Relaxed structures from a DFT study of the I2 stacking fault on (0001) in a random wurtzite Al0.75Sc0.25N alloy

They can include metastable forms and reference structures, such as a clean host or a free molecule. Learned potentials proposed many of the starting structures, and made any amorphous part.

The alloy (54 Al, 72 N and 18 Sc atoms), relaxed in r2SCAN:
144
Lattice="9.6754 -5.5861 0 0 11.1722 0 -1.6126 -0.931 15.1952" pbc="T T T"
Sc 3.232 -0.092 0.217
Al 6.51 -0.06 0.228
Sc 8.123 2.744 0.167
Sc 4.755 2.805 0.208
Al 0.06 5.574 0.246
Al 3.213 5.648 0.238
Al 9.616 5.553 0.223
Al 6.391 5.666 0.187
Al 4.884 -2.811 0.264
Al 8.062 -2.728 0.273
Al 1.55 2.859 0.279
Al 1.638 8.327 0.251
N -0.032 -0.194 2.119
N 6.285 5.647 2.082
N 4.863 -2.803 2.186
N 8.034 -2.597 2.169
N 6.486 0.011 2.154
N 8.19 2.689 2.226
N 1.553 2.967 2.234
N 0.022 5.638 2.193
N 3.203 5.642 2.173
N 1.649 8.333 2.188
N 3.348 -0.137 2.346
N 4.687 2.713 2.306
Sc 8.013 -4.613 2.719
Sc 1.589 0.903 2.743
Al 3.261 -1.994 2.799
Al 6.422 -1.811 2.796
Al 4.908 0.872 2.8
Al 8.081 0.904 2.797
Sc 6.474 3.725 2.772
Al -0.076 3.843 2.786
Al 3.182 3.82 2.775
Al 1.617 6.519 2.824
Al 4.8 6.539 2.788
Al 0.051 9.219 2.802
N 3.241 3.909 4.633
N 3.24 -2.123 4.673
N 6.401 -1.864 4.719
N 5.023 0.86 4.662
N 8.038 0.965 4.704
N -0.218 3.84 4.692
N 4.887 6.501 4.718
N 0.02 9.276 4.72
N 8.025 -4.633 4.783
N 1.475 0.842 4.795
N 6.621 3.836 4.807
N 1.601 6.514 4.804
Sc 3.291 -0.119 5.176
Sc 1.554 2.882 5.18
Al 4.856 -2.859 5.307
Al 7.971 -2.791 5.295
Al -0.108 -0.054 5.32
Al 6.513 -0.032 5.345
Sc 4.888 2.82 5.267
Al 8.104 2.793 5.327
Al -0.083 5.641 5.263
Al 3.288 5.634 5.325
Al 1.604 8.39 5.317
Al 6.474 5.618 5.388
N -0.161 5.675 7.119
N 7.914 -2.89 7.179
N 4.833 -2.833 7.214
N 3.4 -0.064 7.233
N -0.179 -0.045 7.197
N 8.036 2.795 7.243
N 1.717 2.886 7.215
N 1.613 8.599 7.235
N 6.469 -0.021 7.288
N 4.895 2.762 7.35
N 3.399 5.519 7.251
N 6.442 5.558 7.311
Sc 1.627 0.883 7.739
Sc 1.601 6.549 7.663
Al 8.008 -4.671 7.843
Al 6.421 -1.912 7.798
Al 3.304 -1.841 7.818
Al 4.873 0.916 7.847
Al 8.039 0.977 7.819
Sc -0.068 3.744 7.794
Al 3.299 3.686 7.837
Al 4.902 6.528 7.848
Al -0.08 9.352 7.805
Al 6.459 3.713 7.879
N 6.518 -1.979 9.676
N 3.376 -1.79 9.712
N 4.74 0.962 9.738
N 8.18 0.999 9.708
N 3.183 3.555 9.72
N 1.5 6.475 9.704
N -0.135 9.408 9.685
N 8.104 -4.628 9.785
N 1.587 0.893 9.842
N 6.423 3.705 9.839
N 4.957 6.603 9.755
N -0.001 3.719 9.868
Al 4.921 -2.735 10.315
Al -0.012 -0.008 10.346
Sc 6.471 -0.004 10.302
Al 4.762 2.739 10.332
Al 8.094 2.796 10.321
Sc 3.22 5.536 10.26
Al 6.497 5.617 10.287
Sc 1.603 8.434 10.302
Al 8.075 -2.786 10.368
Al 3.221 0.016 10.359
Al 1.585 2.739 10.376
Al -0.001 5.58 10.381
N 4.9 -2.572 12.208
N 0.108 -0.132 12.239
N 4.645 2.695 12.245
N 8.22 2.69 12.216
N 6.468 5.631 12.153
N 8.063 -2.613 12.266
N 3.2 -0.015 12.288
N 1.556 2.754 12.296
N 3.094 5.52 12.314
N 0.04 5.587 12.287
N 6.477 0.09 12.389
N 1.683 8.364 12.402
Sc 6.43 3.679 12.718
Al 1.591 0.9 12.826
Sc 4.805 6.602 12.816
Sc 8.126 -4.615 12.87
Al 3.279 -1.835 12.876
Al 6.486 -1.756 12.906
Al 4.786 0.888 12.862
Al 8.153 0.901 12.873
Al 3.131 3.703 12.862
Al 0.017 3.764 12.873
Al 1.601 6.514 12.925
Al 0.036 9.239 12.881
N 3.378 -1.955 14.789
N 6.519 -1.846 14.828
N 4.791 0.79 14.773
N 1.414 0.946 14.764
N 0.023 3.737 14.827
N 6.373 3.843 14.816
N 3.184 3.867 14.774
N -1.439 6.413 14.778
N -0.143 9.207 14.799
N 4.876 -4.598 14.909
N 1.644 6.551 14.857
N 8.034 -4.648 14.996

The alloy (54 Al, 72 N and 18 Sc atoms), relaxed in r2SCAN:
144
Lattice="9.6754 -5.5861 0 0 11.1722 0 0 1.862 15.1815" pbc="T T T"
Al 8.018 -2.679 0.204
Al 3.247 -0.055 0.238
Al 8.121 2.723 0.236
Al 1.573 2.787 0.197
Al 0 5.644 0.22
Sc 6.36 5.595 0.218
Sc 0.07 11.147 0.182
Al 4.811 -2.715 0.266
Al 6.503 -0.018 0.25
Sc 4.826 2.683 0.252
Al 3.138 5.636 0.263
Al 1.663 8.366 0.268
N 7.921 -2.697 2.097
N 9.651 0.179 2.128
N 1.61 2.627 2.098
N 3.264 -0.042 2.181
N 6.485 -0.015 2.177
N 8.103 2.796 2.163
N 3.146 5.753 2.225
N 1.627 8.437 2.209
N 4.808 8.447 2.194
N 0.13 11.087 2.242
N 6.294 5.508 2.317
N 4.968 2.65 2.379
Sc 9.649 -1.816 2.737
Al 6.417 -1.835 2.796
Al 4.882 0.79 2.802
Al 1.674 0.859 2.797
Al 8.043 0.972 2.789
Sc 3.219 3.705 2.761
Al 6.528 3.664 2.808
Sc 8.082 6.536 2.766
Al 1.527 6.634 2.778
Al 4.78 6.615 2.771
Al 0.015 9.295 2.802
Al 3.223 9.32 2.834
N 4.842 6.702 4.631
N 6.502 -1.882 4.725
N 4.856 0.66 4.674
N 1.637 0.908 4.719
N 8.017 0.923 4.717
N 6.642 3.656 4.669
N 9.65 3.764 4.707
N 1.385 6.631 4.687
N 9.641 -1.839 4.798
N 3.09 3.638 4.812
N 8.232 6.636 4.804
N 3.21 9.31 4.81
Sc 4.91 2.669 5.166
Sc 3.159 5.68 5.186
Al 6.471 -0.072 5.311
Al 3.217 0.012 5.321
Al 9.583 0.001 5.309
Al 1.507 2.744 5.335
Al 8.13 2.761 5.344
Sc 6.497 5.618 5.262
Al 1.526 8.435 5.259
Al 4.899 8.427 5.325
Al 0.041 11.179 5.321
Al 8.087 -2.76 5.398
N 1.451 8.468 7.114
N 9.527 -0.099 7.194
N 6.445 -0.045 7.218
N 3.227 0.217 7.239
N 5.018 2.727 7.223
N 1.431 2.751 7.21
N 9.649 5.591 7.239
N 3.326 5.682 7.217
N 8.053 -2.821 7.326
N 8.085 2.772 7.287
N 6.506 5.559 7.346
N 5.012 8.31 7.252
Sc 3.246 3.675 7.731
Sc 3.213 9.335 7.663
Al 8.028 0.882 7.797
Al 1.534 0.971 7.803
Al 4.92 0.955 7.814
Al 6.486 3.711 7.839
Al 9.655 3.773 7.815
Sc 1.545 6.542 7.797
Al 4.909 6.477 7.839
Al 6.509 -1.854 7.864
Al 9.617 -1.88 7.861
Al 8.071 6.501 7.884
N 8.117 0.816 9.669
N 1.487 1.025 9.677
N 4.993 1.012 9.704
N 6.354 3.758 9.727
N 4.785 6.338 9.721
N 3.112 9.25 9.706
N 0.124 9.384 9.703
N 6.557 -1.78 9.781
N 0.033 3.745 9.819
N 3.205 3.68 9.834
N 8.037 6.485 9.848
N 1.608 6.517 9.866
Al 8.094 -2.783 10.306
Sc 3.233 0.044 10.279
Al 6.525 0.069 10.321
Al 1.614 2.774 10.341
Sc 8.087 2.798 10.287
Al 6.363 5.526 10.335
Sc 4.819 8.307 10.281
Al 0.051 11.177 10.325
Al 4.844 2.814 10.363
Al 3.181 5.518 10.376
Al 0.002 5.611 10.352
Al 1.603 8.375 10.395
N 8.049 -2.795 12.18
N 6.502 0.244 12.216
N 9.651 0.214 12.235
N 1.739 2.642 12.231
N 6.233 5.481 12.247
N 0.212 11.087 12.217
N 4.845 2.794 12.293
N 3.119 5.512 12.295
N 4.693 8.257 12.344
N 1.633 8.388 12.313
N 3.359 -0.055 12.36
N 8.106 2.905 12.362
Sc 8.053 6.404 12.71
Sc 6.39 -1.766 12.78
Al 3.217 3.656 12.838
Sc 0.051 3.788 12.755
Al 1.746 0.846 12.864
Al 4.882 0.986 12.896
Al 8.086 1.065 12.887
Al 6.441 3.693 12.879
Al 4.689 6.435 12.872
Al 1.598 6.557 12.874
Al 0.076 9.319 12.898
Al 3.216 9.286 12.929
N 9.604 -1.716 14.836
N 1.774 0.815 14.769
N 4.881 0.979 14.833
N 8.091 0.998 14.803
N 3.078 3.61 14.766
N 6.573 3.637 14.794
N 8.038 6.379 14.808
N 1.578 6.535 14.839
N 4.624 6.503 14.801
N 0.074 9.33 14.819
N 6.413 -1.692 14.857
N 3.238 9.317 14.859

The alloy (54 Al, 72 N and 18 Sc atoms), relaxed in r2SCAN:
144
Lattice="9.6754 -5.5861 0 0 11.1722 0 1.6126 -0.931 15.1986" pbc="T T T"
Al 9.629 -5.497 0.189
Sc 6.459 -0.089 0.238
Al 3.169 -0.008 0.174
Sc 7.995 2.794 0.213
Al 1.625 2.856 0.225
Al 0.075 5.531 0.217
Al 3.274 5.572 0.243
Sc 1.693 8.374 0.172
Al 8.124 -2.805 0.286
Al 4.753 2.844 0.252
Al 6.427 5.644 0.264
Al 4.85 8.335 0.271
N 3.189 -0.173 2.078
N 9.719 0.01 2.147
N 1.6 2.982 2.13
N 9.526 5.649 2.084
N 8.104 -2.803 2.205
N 4.761 2.951 2.217
N 3.243 5.641 2.193
N 6.42 5.636 2.195
N 1.737 8.294 2.233
N 4.864 8.342 2.205
N 7.91 2.704 2.308
N 6.577 -0.143 2.364
Sc 4.816 0.898 2.745
Sc 1.568 0.98 2.726
Al 6.492 -2.001 2.807
Al 9.664 -1.813 2.789
Al 8.14 0.865 2.804
Sc 9.692 3.727 2.78
Al 3.148 3.843 2.777
Al 6.396 3.808 2.768
Al 1.632 6.501 2.794
Al 4.836 6.523 2.832
Al 8.029 6.534 2.79
Al 3.272 9.239 2.802
N 6.46 3.902 4.627
N 8.115 -4.677 4.719
N 6.466 -2.128 4.679
N 9.636 -1.865 4.715
N 8.255 0.857 4.664
N 3.003 3.841 4.686
N 1.59 6.556 4.703
N 3.243 9.286 4.721
N 4.699 0.839 4.797
N 1.577 0.956 4.79
N 9.844 3.836 4.813
N 4.822 6.515 4.81
Sc 6.52 -0.122 5.17
Sc 4.774 2.881 5.177
Al 8.086 -2.862 5.304
Al 4.827 -2.781 5.321
Al 3.117 -0.051 5.33
Al 9.744 -0.033 5.346
Al 1.523 2.797 5.306
Sc 8.11 2.817 5.268
Al 3.139 5.641 5.264
Al 6.512 5.63 5.32
Al 1.654 8.381 5.329
Al 9.7 -5.554 5.393
N 3.061 5.675 7.122
N 8.06 -2.834 7.212
N 4.835 -2.576 7.242
N 6.63 -0.069 7.228
N 3.046 -0.044 7.204
N 1.464 2.699 7.191
N 4.944 2.888 7.207
N 6.627 5.516 7.245
N 1.588 8.38 7.245
N 9.696 -0.023 7.29
N 8.123 2.76 7.348
N 9.669 5.559 7.314
Sc 4.859 0.884 7.728
Sc 4.828 6.542 7.661
Al 8.126 -4.644 7.848
Al 9.64 -1.911 7.805
Al 6.532 -1.844 7.818
Al 1.558 0.915 7.848
Al 8.1 0.913 7.845
Sc 3.164 3.745 7.796
Al 6.527 3.684 7.833
Al 1.587 6.563 7.826
Al 3.143 9.353 7.81
Al 9.686 3.713 7.878
N 9.727 -1.979 9.687
N 3.086 -1.758 9.691
N 6.6 -1.793 9.714
N 7.966 0.961 9.734
N 6.413 3.549 9.711
N 4.726 6.458 9.705
N 1.721 6.588 9.72
N 8.18 -4.568 9.754
N 4.825 0.9 9.821
N 1.656 0.961 9.79
N 9.651 3.707 9.836
N 3.234 3.721 9.867
Al 9.719 -5.554 10.286
Sc 4.821 -2.75 10.282
Al 8.132 -2.742 10.337
Al 3.232 0.008 10.334
Sc 9.682 -0.005 10.317
Al 7.993 2.74 10.326
Al 1.626 2.809 10.35
Sc 6.453 5.521 10.262
Al 1.642 8.388 10.333
Al 6.446 0.013 10.356
Al 4.821 2.735 10.383
Al 3.216 5.581 10.382
N 9.688 -5.538 12.152
N 8.085 -2.59 12.25
N 3.371 -0.091 12.221
N 7.883 2.695 12.232
N 1.618 2.993 12.232
N 1.768 8.288 12.237
N 6.422 -0.03 12.281
N 4.793 2.746 12.309
N 6.342 5.466 12.314
N 3.238 5.594 12.292
N 9.647 0.073 12.412
N 4.868 8.325 12.372
Sc 9.656 3.688 12.733
Sc 1.689 0.993 12.808
Sc 8.026 -4.596 12.852
Al 3.271 -1.875 12.856
Al 6.426 -1.85 12.875
Al 9.712 -1.787 12.895
Al 4.858 0.904 12.874
Al 7.966 0.911 12.876
Al 6.38 3.66 12.903
Al 3.25 3.767 12.859
Al 1.648 6.484 12.874
Al 4.846 6.466 12.882
N 6.321 -1.957 14.802
N 9.82 -1.95 14.802
N 3.153 -1.714 14.758
N 4.809 0.941 14.843
N 7.862 0.95 14.799
N 3.294 3.74 14.798
N 6.46 3.723 14.843
N 9.634 3.872 14.829
N 1.624 6.392 14.783
N 4.995 6.41 14.792
N 1.65 0.99 14.903
N 8.102 -4.606 14.954

The alloy (54 Al, 72 N and 18 Sc atoms), relaxed in r2SCAN:
144
Lattice="9.6754 -5.5861 0 0 11.1722 0 0 -1.862 15.192" pbc="T T T"
Sc 4.841 0.915 0.118
Sc 6.402 3.794 0.105
Sc 0.116 9.301 0.071
Al 9.634 -1.858 0.241
Al 8.115 0.826 0.154
Al 1.625 1.024 0.192
Al 3.12 3.767 0.214
Al 1.608 6.444 0.242
Al 4.752 6.509 0.228
Al 3.285 9.235 0.185
Al 8.013 -4.575 0.264
Al 6.453 -1.911 0.251
N 3.274 -2.052 2.108
N 8.102 0.785 2.064
N 1.639 1.108 2.099
N 0.187 9.25 2.141
N 7.9 -4.551 2.174
N 6.409 -1.866 2.172
N 9.616 -1.847 2.165
N 4.969 1.014 2.238
N 3.177 3.75 2.169
N 6.372 3.833 2.182
N 1.618 6.441 2.188
N 4.787 6.457 2.162
Sc 9.649 -5.532 2.739
Al 4.854 -2.9 2.729
Sc 3.23 -0.052 2.726
Al 6.523 -0.026 2.728
Sc 8.098 2.772 2.723
Al 1.545 2.881 2.743
Al 4.829 2.88 2.737
Al 8.004 -2.747 2.792
Al 9.666 -0.028 2.756
Al 3.217 5.565 2.808
Al 6.394 5.626 2.792
Al 1.683 8.279 2.767
N 4.858 -3.004 4.638
N 6.628 -0.04 4.624
N 4.863 2.959 4.623
N 8.02 -2.781 4.728
N 9.652 0.054 4.682
N 1.412 2.898 4.678
N 6.496 5.581 4.735
N 1.634 8.342 4.708
N 9.647 -5.562 4.812
N 3.109 -0.108 4.813
N 8.224 2.892 4.796
N 3.22 5.586 4.812
Sc 3.181 1.936 5.214
Al 6.462 -3.777 5.309
Al 9.587 -3.717 5.313
Al 1.515 -0.99 5.34
Sc 4.925 -1.03 5.25
Al 8.121 -0.938 5.335
Sc 6.508 1.898 5.331
Al 1.524 4.713 5.26
Al 4.904 4.689 5.326
Al 0.043 7.459 5.34
Al 3.23 7.473 5.313
Al 8.088 4.68 5.393
N 1.44 4.749 7.118
N 6.436 -3.757 7.218
N 9.525 -3.817 7.194
N 1.439 -0.978 7.22
N 3.336 1.953 7.24
N 3.233 7.677 7.243
N 5.026 -0.986 7.283
N 8.078 -0.937 7.301
N 9.653 1.871 7.258
N 5.011 4.577 7.254
N 8.056 4.619 7.324
N 6.516 1.834 7.403
Sc 3.214 5.614 7.647
Al 9.619 -5.603 7.848
Al 4.92 -2.771 7.844
Al 8.026 -2.839 7.797
Sc 3.24 -0.05 7.768
Al 9.653 0.058 7.835
Sc 1.542 2.819 7.794
Al 6.51 5.594 7.843
Al 1.535 8.421 7.825
Al 6.493 -0.006 7.899
Al 4.914 2.757 7.868
Al 8.084 2.783 7.919
N 8.114 -2.92 9.673
N 4.988 -2.714 9.734
N 4.798 2.624 9.747
N 3.105 5.525 9.69
N 0.119 5.672 9.734
N 6.56 5.666 9.745
N 1.48 8.478 9.712
N 0.04 0.023 9.79
N 6.354 0.039 9.791
N 3.214 -0.038 9.861
N 1.598 2.787 9.857
N 8.05 2.768 9.889
Al 6.524 -3.682 10.324
Sc 8.09 -0.949 10.301
Sc 4.826 4.605 10.274
Al 8.1 4.696 10.294
Sc 3.221 7.484 10.288
Al 1.608 -0.929 10.355
Al 4.838 -0.917 10.405
Al 3.184 1.814 10.377
Al 6.374 1.819 10.378
Al 0.001 1.866 10.359
Al 1.603 4.642 10.382
Al 0.054 7.454 10.385
N 6.481 -3.537 12.211
N 9.649 -3.548 12.246
N 1.749 -1.026 12.238
N 8.054 4.717 12.151
N 3.131 1.835 12.276
N 6.255 1.788 12.309
N 1.618 4.64 12.283
N 4.679 4.57 12.326
N 0.21 7.362 12.33
N 4.834 -0.946 12.361
N 8.087 -0.886 12.366
N 3.309 7.393 12.367
Sc 8.068 2.778 12.719
Sc 0.052 0.044 12.838
Al 3.221 0.012 12.847
Sc 6.379 5.641 12.846
Al 4.872 -2.804 12.882
Al 8.061 -2.734 12.893
Al 6.455 -0.031 12.865
Al 1.584 2.823 12.877
Al 4.68 2.76 12.876
Al 0.057 5.519 12.891
Al 3.173 5.549 12.913
Al 1.766 8.375 12.892
N 6.6 -0.061 14.744
N 3.119 0.128 14.746
N 4.886 -2.965 14.781
N 8.036 -2.874 14.797
N 1.845 -2.664 14.793
N 1.539 2.777 14.813
N 4.622 2.863 14.766
N 8.108 2.972 14.787
N 0.04 5.405 14.776
N 3.157 5.551 14.822
N 9.638 -5.563 14.919
N 6.387 5.567 14.92

The alloy (54 Al, 72 N and 18 Sc atoms), relaxed in r2SCAN:
144
Lattice="9.6754 -5.5861 0 0 11.1722 0 1.6126 0.931 15.1976" pbc="T T T"
Sc 4.81 0.848 0.101
Al 3.139 3.804 0.149
Sc 6.451 3.799 0.14
Sc 0.087 9.284 0.076
Al 8.056 -4.567 0.248
Al 9.621 -1.819 0.225
Al 8.076 0.861 0.195
Al 1.673 0.964 0.183
Al 1.581 6.467 0.223
Al 4.769 6.539 0.231
Al 3.273 9.251 0.221
Al 6.452 -1.927 0.256
N 9.51 -1.749 2.137
N 1.799 0.86 2.076
N 8.018 0.918 2.138
N 3.212 3.892 2.068
N 1.557 6.517 2.149
N 7.988 6.631 2.143
N 6.417 -1.91 2.177
N 4.872 0.754 2.195
N 9.719 3.587 2.15
N 4.794 6.535 2.18
N 3.241 9.237 2.179
N 6.581 3.815 2.259
Al 6.469 -0.1 2.746
Sc 1.569 2.833 2.716
Sc 4.827 2.766 2.741
Al 8.126 2.755 2.738
Sc 9.712 5.578 2.721
Al 3.156 5.661 2.736
Al 6.456 5.685 2.74
Al 8.018 -2.755 2.784
Al 3.274 -0.1 2.777
Al 9.615 0.043 2.772
Al 1.619 8.339 2.764
Al 4.839 8.36 2.808
N 8.227 2.727 4.635
N 6.498 5.758 4.623
N 8.12 -2.801 4.724
N 6.476 -0.215 4.653
N 3.233 -0.038 4.714
N 9.637 0.003 4.713
N 3.031 5.684 4.671
N 1.596 8.419 4.689
N 4.71 2.706 4.827
N 1.583 2.81 4.795
N 9.84 5.685 4.792
N 4.836 8.377 4.811
Sc 4.805 4.744 5.223
Al 8.081 -0.985 5.308
Al 4.839 -0.907 5.312
Al 3.124 1.807 5.341
Sc 6.519 1.76 5.256
Al 9.732 1.842 5.332
Al 1.529 4.656 5.303
Sc 8.129 4.677 5.326
Al 3.142 7.496 5.262
Al 6.528 7.486 5.326
Al 1.652 10.243 5.342
Al 9.704 -3.701 5.393
N 3.054 7.534 7.12
N 8.052 -0.967 7.217
N 4.843 -0.705 7.244
N 3.05 1.815 7.22
N 1.464 4.56 7.186
N 4.948 4.753 7.249
N 9.67 -3.76 7.322
N 6.631 1.807 7.287
N 9.689 1.851 7.298
N 6.629 7.372 7.251
N 1.586 10.246 7.259
N 8.128 4.625 7.4
Sc 4.828 8.403 7.643
Al 8.126 -2.786 7.846
Al 3.145 0.041 7.822
Al 6.533 0.02 7.842
Al 9.641 -0.049 7.796
Sc 4.849 2.747 7.772
Al 1.557 2.777 7.849
Sc 3.151 5.609 7.805
Al 1.589 8.431 7.832
Al 8.103 2.784 7.895
Al 6.531 5.554 7.869
Al 9.695 5.575 7.918
N 8.174 -2.715 9.747
N 9.729 -0.128 9.673
N 3.09 0.101 9.709
N 6.603 0.077 9.733
N 6.412 5.421 9.749
N 4.717 8.313 9.685
N 1.728 8.46 9.73
N 1.655 2.819 9.789
N 7.963 2.831 9.786
N 4.826 2.758 9.869
N 3.209 5.58 9.872
N 9.661 5.564 9.888
Al 9.717 -3.68 10.296
Sc 4.831 -0.898 10.274
Al 8.139 -0.89 10.323
Sc 9.696 1.844 10.301
Sc 6.438 7.401 10.28
Al 3.219 1.864 10.359
Al 6.451 1.874 10.406
Al 4.8 4.611 10.385
Al 7.986 4.61 10.374
Al 1.61 4.658 10.369
Al 3.214 7.439 10.385
Al 1.663 10.245 10.376
N 9.681 -3.653 12.154
N 8.096 -0.746 12.208
N 3.359 1.764 12.244
N 4.915 -0.991 12.347
N 4.752 4.636 12.289
N 7.868 4.578 12.301
N 1.577 4.834 12.259
N 3.227 7.444 12.288
N 6.291 7.371 12.334
N 1.814 10.149 12.313
N 6.443 1.839 12.365
N 9.681 1.914 12.365
Sc 9.681 5.573 12.702
Sc 8 -2.737 12.848
Al 4.836 2.805 12.846
Al 3.37 -0.022 12.879
Al 6.478 -0.029 12.871
Al 9.661 0.074 12.903
Sc 1.677 2.841 12.86
Al 8.053 2.766 12.879
Al 3.192 5.626 12.868
Al 6.315 5.56 12.881
Al 1.652 8.314 12.885
Al 4.785 8.352 12.924
N 4.739 2.927 14.746
N 6.493 -0.221 14.763
N 9.626 -0.049 14.814
N 3.443 0.088 14.771
N 8.172 2.741 14.767
N 3.149 5.593 14.796
N 6.286 5.675 14.773
N 9.733 5.777 14.761
N 1.615 8.198 14.768
N 4.767 8.358 14.846
N 8.032 8.355 14.919
N 1.631 2.83 14.956

The alloy (54 Al, 72 N and 18 Sc atoms), relaxed in r2SCAN:
144
Lattice="9.6754 -5.5861 0 0 11.1722 0 -1.6126 0.931 15.2063" pbc="T T T"
Sc 4.79 0.87 0.131
Sc 6.428 3.733 0.079
Al 8.128 -4.611 0.229
Al 6.435 -1.876 0.235
Al 1.627 0.929 0.201
Al 8.071 0.868 0.194
Al 0 3.791 0.185
Al 3.174 3.788 0.177
Al 1.599 6.488 0.225
Al 4.772 6.56 0.185
Sc 0.072 9.301 0.184
Al 3.248 9.251 0.194
N 8.246 -4.716 2.121
N 6.294 -1.753 2.139
N 1.645 0.74 2.115
N 8.003 0.942 2.136
N 3.346 3.809 2.126
N 0.005 3.919 2.087
N 4.741 6.623 2.086
N 3.188 9.25 2.139
N 4.769 0.92 2.24
N 6.476 3.6 2.159
N 1.578 6.538 2.169
N 0.012 9.235 2.303
Sc 8.038 -2.736 2.736
Al 3.219 -0.118 2.747
Sc 1.612 2.758 2.683
Al 4.877 2.773 2.738
Sc 6.472 5.596 2.725
Al -0.068 5.683 2.736
Al 3.229 5.662 2.697
Al 6.388 0.045 2.787
Al 8.048 2.759 2.789
Al 1.622 8.35 2.829
Al 4.789 8.405 2.754
Al 0.056 11.086 2.8
N 4.981 2.753 4.639
N 3.274 5.737 4.587
N 4.893 -2.811 4.704
N 3.229 -0.232 4.65
N 6.406 0.006 4.725
N 8.025 2.833 4.712
N -0.199 5.693 4.67
N 0.016 11.146 4.732
N 8.038 -2.764 4.808
N 1.495 2.7 4.775
N 6.612 5.693 4.795
N 1.619 8.361 4.829
Sc 3.29 1.75 5.247
Sc 1.576 4.737 5.203
Al 4.846 -0.995 5.299
Al 1.607 -0.92 5.326
Al 7.977 -0.919 5.312
Al -0.091 1.817 5.338
Al 6.487 1.849 5.34
Sc 4.902 4.688 5.34
Al 8.099 4.664 5.344
Al -0.092 7.5 5.268
Al 3.306 7.467 5.315
Al 6.483 -3.695 5.393
N -0.17 7.534 7.125
N 4.825 -0.972 7.211
N 7.917 -1.021 7.195
N -0.165 1.825 7.219
N 1.73 4.751 7.234
N 3.414 7.359 7.241
N 1.617 -0.715 7.254
N 3.403 1.802 7.282
N 6.456 1.85 7.302
N 8.035 4.664 7.26
N 6.449 7.415 7.323
N 4.903 4.624 7.412
Sc 1.611 8.391 7.643
Al 4.902 -2.79 7.845
Al 6.413 -0.05 7.799
Al 3.308 0.016 7.842
Sc 1.629 2.751 7.779
Al 8.037 2.845 7.827
Sc -0.066 5.608 7.806
Al -0.079 11.216 7.818
Al 8.011 -2.806 7.851
Al 4.873 2.781 7.898
Al 3.306 5.551 7.876
Al 6.47 5.578 7.922
N 4.95 -2.714 9.747
N 6.504 -0.129 9.678
N -0.136 0.103 9.701
N 3.38 0.075 9.733
N 8.18 2.873 9.721
N 1.5 8.306 9.688
N 8.105 -2.766 9.796
N 4.736 2.828 9.79
N 3.186 5.422 9.756
N 1.598 2.76 9.866
N -0.012 5.579 9.874
N 6.434 5.565 9.889
Al 6.491 -3.681 10.301
Sc 1.603 -0.898 10.266
Al 4.914 -0.891 10.332
Sc 6.476 1.846 10.3
Sc 3.22 7.403 10.294
Al 8.064 -0.923 10.372
Al -0.005 1.862 10.358
Al 3.22 1.873 10.403
Al 1.576 4.608 10.392
Al 4.762 4.608 10.378
Al 8.114 4.657 10.365
Al -0.012 7.44 10.385
N 6.454 -3.657 12.161
N 4.873 -0.745 12.222
N 0.134 1.758 12.241
N 8.04 -0.744 12.267
N 1.532 4.629 12.295
N 4.646 4.57 12.309
N 8.265 4.558 12.285
N 0.001 7.449 12.288
N 1.684 10.187 12.338
N 3.205 1.84 12.351
N 6.469 1.915 12.365
N 3.081 7.378 12.351
Sc 6.467 5.559 12.701
Sc 8.135 -2.742 12.844
Sc 4.794 -2.733 12.878
Al 0.126 -0.031 12.876
Al 3.242 -0.019 12.866
Al 6.446 0.079 12.908
Al 4.823 2.744 12.861
Al 8.107 2.744 12.901
Al 1.601 2.796 12.862
Al -0.013 5.634 12.873
Al 3.092 5.559 12.881
Al 1.559 8.36 12.91
N 4.932 2.686 14.734
N 3.24 -0.198 14.755
N 6.424 -0.041 14.823
N 0.179 0.072 14.767
N 8.069 2.642 14.8
N 1.484 2.908 14.776
N -0.025 5.613 14.803
N 3.065 5.678 14.77
N 6.503 5.736 14.759
N 1.543 8.37 14.819
N -1.578 2.851 14.932
N 4.863 -2.804 14.97
